Relaxed structures: Pmn21 Cu2CdSiS4(110) on P42/mnm SnO2(100)

1 cell of Cu2CdSiS4(110) on 4 of SnO2(100), with [001] along [001]; the film is strained by +3.0% and −4.3% in the plane and +1.0% along its normal. The learned potential PET-MAD placed the film on the substrate, for up to three pairs of terminations. DFT then relaxed up to 6 Å on each side of the interface, with the rest of the substrate held and the rest of the film rigid, and the same atoms of each slab alone.

The strained slab of Pmn21 Cu2CdSiS4(110) alone (10 Cd, 20 Cu, 40 S and 10 Si atoms), relaxed in r2SCAN+rVV10:
80
Lattice="6.4097 0 0 0 9.5039 0 0 0 38.4" pbc="T T F"
S 5.77 2.144 7.264
S 2.938 4.633 7.816
Cd 1.712 2.485 7.866
Cu 5.048 4.038 8.219
S 6.016 8.435 8.462
Si 5.285 0.839 8.898
S 3.112 0.782 9.007
Cu 1.699 8.551 9.098
S 6.366 5.244 9.545
Si 2.105 5.14 9.709
S 2.958 7.035 10.13
Cu 5.25 7.162 10.185
S 6.087 1.499 10.803
Cu 1.963 1.604 10.834
S 2.634 3.784 11.285
Cd 5.178 3.825 11.319
S 5.84 7.747 12.311
Cd 1.939 7.755 12.332
Cu 5.186 0.395 12.636
S 2.907 0.563 12.723
Cu 1.978 4.516 13.358
S 6.101 4.537 13.577
Si 5.264 6.466 13.915
S 3.124 6.382 14.076
S 6.333 1.255 14.434
Si 2.061 1.166 14.595
S 2.898 3.097 14.934
Cu 5.179 3.114 15.154
S 6.111 7.068 15.789
Cu 1.98 7.237 15.877
S 2.639 9.393 16.21
Cd 5.185 9.398 16.246
Cd 1.976 3.772 17.209
S 5.843 3.777 17.248
Cu 5.186 5.932 17.583
S 2.907 6.1 17.67
Cu 1.978 0.55 18.305
S 6.101 0.57 18.524
Si 5.264 2.499 18.863
S 3.124 2.415 19.023
S 6.333 6.793 19.381
Si 2.061 6.704 19.542
S 2.898 8.634 19.882
Cu 5.179 8.651 20.101
S 6.111 3.101 20.736
Cu 1.98 3.271 20.824
S 2.639 5.426 21.157
Cd 5.185 5.431 21.193
Cd 1.976 9.31 22.156
S 5.843 9.315 22.196
Cu 5.186 1.965 22.53
S 2.907 2.133 22.617
Cu 1.978 6.087 23.252
S 6.101 6.107 23.471
Si 5.264 8.036 23.81
S 3.124 7.953 23.97
S 6.333 2.826 24.328
Si 2.061 2.737 24.489
S 2.898 4.668 24.829
Cu 5.179 4.684 25.048
S 6.111 8.638 25.683
Cu 1.98 8.808 25.771
Cd 5.155 1.447 26.071
S 2.635 1.453 26.09
Cd 1.984 5.399 27.091
S 5.842 5.417 27.112
Cu 5.181 7.583 27.573
S 2.885 7.725 27.612
Cu 2.071 2.008 28.219
S 6.171 2.173 28.27
Si 5.31 4.064 28.693
S 3.167 3.947 28.852
Cu 4.895 0.67 29.309
S 6.317 8.442 29.396
Si 2.074 8.375 29.523
S 2.809 0.776 29.975
Cu 1.847 5.177 30.154
Cd 4.919 6.726 30.53
S 6.151 4.575 30.58
S 2.56 7.057 31.138
